Relaxed structures: In0.1875Al0.125Ga0.6875As/Al0.8125Ga0.1875As0.8125P0.1875 on GaAs(001)

Each layer is strained to the substrate's lattice, and an alloy is one quasirandom cell.

A superlattice of the two layers (Al22As43Ga21In5P5), relaxed in r2SCAN:
96
Lattice="7.9917 0 0 0 7.9917 0 0 0 34.2261" pbc="T T T"
Ga 3.998 4.04 0.741
Ga 7.989 4 0.743
In 3.985 7.948 0.734
In 0.011 7.99 0.769
As 1.985 4.009 2.175
As 6.006 4.007 2.177
As 2.008 7.987 2.389
As 5.984 7.987 2.369
Ga 1.989 2.057 3.676
Ga 6.002 2.051 3.671
Ga 1.976 5.941 3.694
Ga 6.012 5.945 3.687
As 7.99 2.009 5.124
As 3.996 2.104 5.055
As 3.996 5.893 5.057
As 7.988 5.986 5.143
Al -0.001 0.004 6.572
In 3.994 0.002 6.571
Ga 0 3.994 6.551
Ga 3.997 3.999 6.557
As 1.997 3.987 7.964
As 5.996 3.995 7.963
As 1.899 0 8.103
As 6.088 0.003 8.101
Al 1.983 2.042 9.445
Ga 6.009 2.051 9.446
Ga 1.983 5.938 9.439
Ga 6.009 5.942 9.44
As 3.995 2.091 10.83
As 3.997 5.907 10.833
As 0.002 2.111 10.865
As 7.99 5.887 10.865
In 4.005 0.005 12.367
In 7.984 0.003 12.368
Ga 3.998 3.997 12.354
Ga 7.99 3.998 12.391
As 2.006 3.995 13.806
As 5.986 3.998 13.809
As 1.998 0.004 13.979
As 5.995 0.004 14.005
Ga 1.997 2.039 15.302
Ga 5.995 2.052 15.317
Ga 5.991 5.945 15.309
Ga 2.002 5.956 15.292
As 0.007 2.034 16.739
As 3.99 2.032 16.725
As 0.009 5.96 16.716
As 3.989 5.963 16.72
Al 3.997 -0.001 18.09
Al 0 7.981 18.101
Al 0.047 4.01 18.181
Al 3.951 4 18.167
P 2.007 4.007 19.539
As 5.986 4.003 19.53
As 2.005 7.984 19.508
As 5.987 7.986 19.522
Al 2.002 2.035 20.875
Al 5.991 2.006 20.929
Al 2.041 5.96 20.91
Ga 5.949 5.986 20.96
As 0.017 2.012 22.311
As 3.979 2.01 22.315
As 0.017 5.981 22.307
P 3.977 5.98 22.311
Al 0.043 4.002 23.741
Al 3.953 4.04 23.706
Al 3.988 7.944 23.659
Al 0.006 7.987 23.694
P 2.006 4.002 25.092
As 5.986 3.998 25.09
As 2.006 7.985 25.084
As 5.985 7.987 25.085
Al 2.004 2.035 26.453
Al 5.989 2 26.503
Ga 1.998 5.956 26.463
Ga 5.995 5.99 26.509
As 0.017 1.999 27.899
As 3.979 1.999 27.895
As 0.017 5.989 27.903
As 3.979 5.988 27.9
Al 0.046 3.999 29.318
Al 3.952 3.992 29.306
Al 0.015 7.984 29.32
Al 3.981 7.99 29.304
P 2.007 4.001 30.672
As 5.986 3.994 30.662
As 5.984 7.979 30.725
As 2.008 7.98 30.751
Al 5.988 2.025 32.097
Al 2.004 2.073 32.063
Al 2.046 5.911 32.097
Ga 5.945 5.949 32.127
As 0.008 2.09 33.466
As 3.988 2.098 33.485
As 0.009 5.903 33.464
P 3.987 5.89 33.479
